Relaxed crystal structures

Ca4Si3O9(OH)2 (Ama2), relaxed in r2SCAN:
{"group": "Ama2", "cell": {"a": 20.534, "b": 10.349, "c": 9.093}, "sites": [["Ca", "4a", 0, 0, 0], ["Ca", "4a", 0, 0, 0.4074], ["Ca", "4b", 0.25, 0.1168, 0.5205], ["Ca", "4b", 0.25, 0.3346, 0.2334], ["Ca", "8c", 0.1371, 0.0938, 0.2231], ["Ca", "8c", 0.1466, 0.0984, 0.8457], ["H", "4b", 0.25, 0.0085, 0.999], ["H", "4b", 0.25, 0.454, 0.7548], ["H", "8c", 0.1512, 0.3377, 0.7663], ["Si", "8c", 0.0037, 0.2136, 0.6907], ["Si", "8c", 0.1261, 0.3013, 0.5327], ["Si", "8c", 0.1269, 0.3831, 0.043], ["O", "4b", 0.25, 0.0139, 0.8931], ["O", "4b", 0.25, 0.0463, 0.2704], ["O", "8c", 0.0252, 0.1421, 0.2127], ["O", "8c", 0.0367, 0.1472, 0.8301], ["O", "8c", 0.0533, 0.3822, 0.1209], ["O", "8c", 0.0585, 0.2169, 0.5532], ["O", "8c", 0.1101, 0.453, 0.5223], ["O", "8c", 0.1114, 0.4309, 0.8771], ["O", "8c", 0.1622, 0.2436, 0.05], ["O", "8c", 0.1699, 0.2429, 0.4024], ["O", "8c", 0.1698, 0.2793, 0.6871], ["O", "8c", 0.1736, 0.4836, 0.1315]]}

CaHAsO4 (P1), relaxed in r2SCAN:
{"group": "P1", "cell": {"a": 7.076, "b": 6.888, "c": 7.21, "alpha": 97.25, "beta": 103.98, "gamma": 87.81}, "sites": [["Ca", "1a", 0.295, 0.434, 0.273], ["Ca", "1a", 0.692, 0.5612, 0.711], ["Ca", "1a", 0.1902, 0.8339, 0.6572], ["Ca", "1a", 0.8408, 0.1639, 0.3258], ["As", "1a", 0.2035, 0.3781, 0.719], ["As", "1a", 0.7939, 0.6249, 0.2787], ["As", "1a", 0.2906, 0.9372, 0.2033], ["As", "1a", 0.6976, 0.0545, 0.7885], ["O", "1a", 0.3299, 0.339, 0.9517], ["O", "1a", 0.6803, 0.6688, 0.0434], ["O", "1a", 0.3528, 0.4965, 0.6209], ["O", "1a", 0.6375, 0.5049, 0.3668], ["O", "1a", 0.1371, 0.163, 0.589], ["O", "1a", 0.8661, 0.8383, 0.4093], ["O", "1a", 0.0233, 0.5351, 0.741], ["O", "1a", 0.9721, 0.4633, 0.2626], ["O", "1a", 0.3443, 0.8363, -0.0008], ["O", "1a", 0.6662, 0.1786, 0.9948], ["O", "1a", 0.4759, 0.1098, 0.3062], ["O", "1a", 0.5424, 0.8726, 0.6967], ["O", "1a", 0.0983, 0.0909, 0.1634], ["O", "1a", 0.9265, 0.9456, 0.8342], ["O", "1a", 0.2721, 0.7725, 0.3461], ["O", "1a", 0.6921, 0.2129, 0.6269], ["H", "1a", 0.4642, 0.2707, 0.9602], ["H", "1a", 0.5487, 0.7404, 0.0335], ["H", "1a", 0.5338, 0.1266, 0.4505], ["H", "1a", 0.998, 1.0092, 0.9692]]}

Ca2SbO3(OH)3 (P63cm), relaxed in r2SCAN:
{"group": "P6_3cm", "cell": {"a": 5.913, "c": 9.413}, "sites": [["Ca", "4b", "1/3", "2/3", 0], ["Sb", "2a", 0, 0, 1.0032], ["O", "6c", 0.2881, 0, 0.1257], ["O", "6c", 0.7127, 0, 0.9009], ["H", "6c", 0.2735, 0, 0.2331]]}

Ca2SbO3(OH)3 (Cm), relaxed in r2SCAN:
{"group": "Cm", "cell": {"a": 5.898, "b": 10.298, "c": 5.141, "beta": 115.48}, "sites": [["Ca", "4b", 0, 0.3325, 0], ["Sb", "2a", 0, 0, 0.0022], ["O", "2a", 0.3842, 0, 0.2463], ["O", "4b", 0.9533, 0.1442, 0.2518], ["O", "2a", 0.633, 0, 0.801], ["O", "4b", 0.067, 0.1431, 0.7966], ["H", "2a", 0.4709, 0, 0.4643], ["H", "4b", 0.0021, 0.1329, 0.4651]]}

Ca2SbO3(OH)3 (Pmn21), relaxed in r2SCAN:
{"group": "Pmn2_1", "cell": {"a": 10.186, "b": 5.332, "c": 4.728}, "sites": [["Ca", "4b", 0.3335, 0.7621, 0], ["Sb", "2a", 0, 0.7751, -0.0023], ["O", "2a", 0, 0.088, 0.2126], ["O", "2a", 0, 0.4239, 0.8177], ["O", "4b", 0.3548, 0.1292, 0.2525], ["O", "4b", 0.3589, 0.3662, 0.7684], ["H", "2a", 0, 0.2966, 0.9782], ["H", "4b", 0.3638, 0.271, 0.9536]]}

Ca2SbO3(OH)3 (P31m), relaxed in r2SCAN:
{"group": "P31m", "cell": {"a": 5.9, "c": 4.778}, "sites": [["Ca", "2b", "1/3", "2/3", 0], ["Sb", "1a", 0, 0, 0.0025], ["O", "3c", 0.2873, 0, 0.8075], ["O", "3c", 0.7122, 0, 0.2552], ["H", "3c", 0.744, 0, 0.4547]]}

CaNbO3(OH) (Pc), relaxed in r2SCAN:
{"group": "Pc", "cell": {"a": 5.633, "b": 5.247, "c": 5.563, "beta": 102.93}, "sites": [["Ca", "2a", 0.5, 0.2887, 0], ["Nb", "2a", 0.9255, 0.7482, 1.0511], ["O", "2a", -0.0376, -0.0411, 0.7548], ["O", "2a", 0.7873, 0.5417, 0.2787], ["O", "2a", 0.2351, 0.6157, 0.1232], ["O", "2a", 0.5414, 0.8676, 0.8979], ["H", "2a", 0.4169, 0.7885, -0.0286]]}

CaTaO3(OH) (Pc), relaxed in r2SCAN:
{"group": "Pc", "cell": {"a": 5.627, "b": 5.235, "c": 5.544, "beta": 102.78}, "sites": [["Ca", "2a", 0.5, 0.2895, 0], ["Ta", "2a", 0.9306, 0.7456, 0.0407], ["O", "2a", 0.9722, 0.9656, 0.7634], ["O", "2a", 0.7953, 0.537, 0.2815], ["O", "2a", 0.2436, 0.6146, 0.1226], ["O", "2a", 0.551, 0.867, 0.9041], ["H", "2a", 0.4263, 0.7862, 0.978]]}

CaNbO3(OH) (P21), relaxed in PBEsol:
{"group": "P2_1", "cell": {"a": 5.595, "b": 5.255, "c": 5.651, "beta": 106.55}, "sites": [["Ca", "2a", 0.5049, 0.51, 0.7469], ["Nb", "2a", 0.9937, 0.0521, 0.7535], ["O", "2a", 0.1006, 0.3019, 0.5666], ["O", "2a", 0.9086, 0.7192, 0.9373], ["O", "2a", 0.3506, 0.8874, 0.8432], ["O", "2a", 0.6506, 0.1309, 0.6552], ["H", "2a", 0.4637, 0.989, 0.7643]]}

CaTaO3(OH) (P21), relaxed in PBEsol:
{"group": "P2_1", "cell": {"a": 5.619, "b": 5.217, "c": 5.619, "beta": 106.17}, "sites": [["Ca", "2a", 0.5095, 0.51, 0.7492], ["Ta", "2a", 0.9788, 0.0028, 0.7415], ["O", "2a", 0.1007, 0.296, 0.5616], ["O", "2a", 0.9126, 0.7201, 0.9409], ["O", "2a", 0.3506, 0.8917, 0.8412], ["O", "2a", 0.651, 0.1333, 0.6531], ["H", "2a", 0.4613, 0.9956, 0.7604]]}

CaNbO3(OH) (P21), relaxed in r2SCAN:
{"group": "P2_1", "cell": {"a": 5.657, "b": 5.269, "c": 5.679, "beta": 106.64}, "sites": [["Ca", "2a", 0.5058, 0.51, 0.7456], ["Nb", "2a", 0.9926, 0.0545, 0.7532], ["O", "2a", 0.1035, 0.2991, 0.5673], ["O", "2a", 0.9079, 0.7188, 0.9384], ["O", "2a", 0.3494, 0.8852, 0.8447], ["O", "2a", 0.6559, 0.1344, 0.6543], ["H", "2a", 0.4567, 0.9847, 0.7681]]}

CaNbO3(OH) (Pca21), relaxed in r2SCAN:
{"group": "Pca2_1", "cell": {"a": 5.605, "b": 5.261, "c": 10.762}, "sites": [["Ca", "4a", 0.6889, 0.2885, 0.25], ["Nb", "4a", 0.6535, 0.754, 0.4697], ["O", "4a", 0.3318, 0.9495, 0.4974], ["O", "4a", 0.9004, 0.5486, 0.3993], ["O", "4a", 0.6379, 0.6141, 0.6262], ["O", "4a", 0.5722, 0.8719, 0.2796], ["H", "4a", 0.6761, 0.7903, 0.2178]]}

CaNbO3(OH) (P21), relaxed in r2SCAN:
{"group": "P2_1", "cell": {"a": 5.69, "b": 5.188, "c": 5.579, "beta": 101.98}, "sites": [["Ca", "2a", 0.589, 0.535, 0.7362], ["Nb", "2a", 0.0418, -0.0186, 0.7519], ["O", "2a", 0.1, 0.1701, 0.4784], ["O", "2a", 0.9077, 0.7442, 0.0059], ["O", "2a", 0.3436, 0.8416, 0.8647], ["O", "2a", 0.6621, 0.0992, 0.6501], ["H", "2a", 0.5696, 0.034, 0.7667]]}
